Relaxed point defects in Cs2AgSbCl6 (Fm-3m)

Each is one defect in a periodic cell, named by the atoms that it adds and removes. Nearby atoms may have rearranged, and its site needn't be the most stable one. Unless it was free, the lattice is the bulk crystal's, which may come from another functional.

One interstitial H atom (Ag5Cl30Cs10HSb5, charge +1), loosely relaxed in r2SCAN+rVV10:
51
Lattice="0 10.6159 0 -10.6159 5.308 -5.308 -5.308 5.308 10.6159" pbc="T T T"
Cl -10.549 10.718 -2.71
Cl -10.653 15.72 -2.672
Cl -5.352 10.636 -2.609
Cs -7.925 13.268 -2.589
Cs -7.833 8.015 -2.46
Cl -10.618 7.943 -0.103
Cl -7.945 5.307 -0.014
Ag -5.277 5.324 0.03
Ag -0.289 10.317 0.006
Ag -10.672 10.596 -0.002
Cl -8.03 10.634 0.046
Sb -5.397 10.647 0.049
Cl -2.777 10.731 0.048
Cl -5.355 13.274 0.038
Cl -13.239 15.913 -0.01
Sb -10.592 15.894 -0.023
Cl -2.616 5.302 0.065
Cl -5.279 7.986 0.087
Cl -10.596 13.273 0.051
Cs -13.22 13.316 2.523
Cs -7.985 7.935 2.643
Cl -10.594 15.949 2.613
Cs -13.228 18.552 2.557
Cs -2.722 2.647 2.729
Cl -5.356 5.287 2.729
Cs -2.726 7.926 2.713
Cl -10.604 10.624 2.7
Cl -5.364 10.638 2.686
Cs -7.976 13.314 2.651
Cl -15.823 18.37 5.212
Sb -5.353 5.299 5.339
Cl -2.68 5.303 5.315
Cl -5.367 7.946 5.316
Cl -10.645 8.007 5.324
Cl -8.041 10.622 5.291
Ag -5.28 10.608 5.328
Sb -10.537 10.657 5.316
Cl -13.441 10.773 5.314
Cl -10.573 13.278 5.306
Cl -5.367 13.271 5.344
Sb -15.885 15.906 5.312
Cl -13.274 15.948 5.258
Cl -7.972 15.933 5.322
Ag -10.623 15.958 5.311
H -14.386 12.004 5.428
Cl -15.519 13.014 5.504
Cl -5.333 5.295 8.026
Cs -8.028 7.934 7.953
Cl -10.511 10.647 7.961
Cl -5.37 10.562 7.963
Cs -8 13.292 7.981

One interstitial H atom (Ag5Cl30Cs10HSb5, charge -1), loosely relaxed in r2SCAN+rVV10:
51
Lattice="0 10.6159 0 -10.6159 5.308 -5.308 -5.308 5.308 10.6159" pbc="T T T"
Cl -10.178 10.978 -2.704
Cs -8.035 7.878 -2.555
Cl -5.409 10.591 -2.628
Cl -10.54 15.799 -2.568
Cs -7.811 13.423 -2.545
Cl -10.659 7.982 -0.169
Ag -10.644 10.649 -0.073
Cl -13.204 15.907 -0.121
Ag -0.005 0.024 -0.003
Cl -0.075 2.519 0.02
Cl -7.913 5.336 0.035
Ag -5.227 5.34 0.003
Cl -2.7 5.311 0.009
Cl -5.367 8.019 0.005
Cl -0.653 8.166 0.025
Sb -5.368 10.637 0.014
Cl -2.812 10.736 -0.021
Cl -5.409 13.283 0.016
Sb -10.593 15.931 0.003
Cl -8.047 10.604 0.144
Cl -10.604 13.331 0.13
Cs -2.587 2.779 2.452
Cs -13.105 18.705 2.461
Cs -2.775 7.912 2.648
Cl -10.615 10.58 2.64
Cs -13.329 13.123 2.556
Cs -7.946 13.28 2.637
Cl -5.467 5.406 2.674
Cs -7.971 7.996 2.697
Cl -5.293 10.605 2.659
Cl -10.588 16.042 2.695
Cl -2.626 5.314 5.136
Cl -5.323 13.325 5.139
Cl -10.348 13.171 5.238
Sb -5.351 5.31 5.293
Cl -13.182 10.587 5.28
Sb -10.574 10.578 5.302
Ag -5.247 10.648 5.336
Cl -13.157 15.03 5.279
Ag -10.683 15.881 5.33
Sb -15.382 16.395 5.295
H -14.085 17.609 5.288
Cl -10.628 7.914 5.386
Cl -5.325 7.981 5.416
Cl -7.886 10.521 5.402
Cl -7.937 15.948 5.4
Cl -5.223 5.159 7.897
Cl -10.647 10.678 7.91
Cl -4.918 10.989 7.944
Cs -8.021 13.199 7.965
Cs -7.847 8.101 8.154

One interstitial H atom (Ag5Cl30Cs10HSb5, atomic moments summing to 0.5 μB), loosely relaxed in r2SCAN+rVV10:
51
Lattice="0 10.6159 0 -10.6159 5.308 -5.308 -5.308 5.308 10.6159" pbc="T T T"
Cl -10.641 10.475 -2.653
Cs -8.15 13.117 -2.651
Cl -5.348 10.714 -2.611
Cl -10.621 16.032 -2.588
Cs -7.774 8.08 -2.375
Cl -2.702 5.115 0.035
Sb -0.082 5.094 0.018
Cl -7.996 5.449 -0.005
Ag -5.325 5.39 0.009
Cl -0.284 8.045 0.003
Ag -0.377 10.497 0.007
Ag -10.675 10.637 0.012
Sb -5.376 10.772 0.046
Cl -10.565 13.295 -0.048
Cl -5.701 13.308 -0.028
Sb -10.613 15.978 -0.014
Cl -10.679 7.954 0.067
Cl -5.136 8.052 0.071
Cl -7.994 10.556 0.083
Cl -2.786 11.298 0.065
Cs -13.149 13.386 2.395
Cs -2.626 7.918 2.632
Cs -7.94 7.959 2.638
Cl -5.391 5.261 2.671
Cl -10.641 10.625 2.687
Cl -5.347 10.772 2.663
Cs -8.057 13.331 2.698
Cl -10.606 15.943 2.661
Cs -13.376 18.436 2.66
Cs -2.744 2.768 2.842
Cl -5.39 7.971 5.209
Sb -5.374 5.33 5.338
Cl -2.709 5.363 5.339
Cl -10.36 7.972 5.276
Cl -13.167 9.997 5.321
Sb -10.545 10.567 5.311
Ag -5.299 10.635 5.334
Cl -2.656 10.623 5.253
Cl -7.981 10.736 5.294
H -13.949 11.527 5.349
Cl -14.762 12.679 5.332
Cl -10.821 13.217 5.329
Ag -10.705 15.9 5.329
Cl -13.35 15.999 5.328
Cl -5.325 13.31 5.43
Cl -7.994 15.854 5.362
Cl -5.331 5.444 7.929
Cs -7.995 8.037 7.863
Cl -5.363 10.498 7.992
Cl -10.572 10.6 7.953
Cs -7.964 13.259 8.028
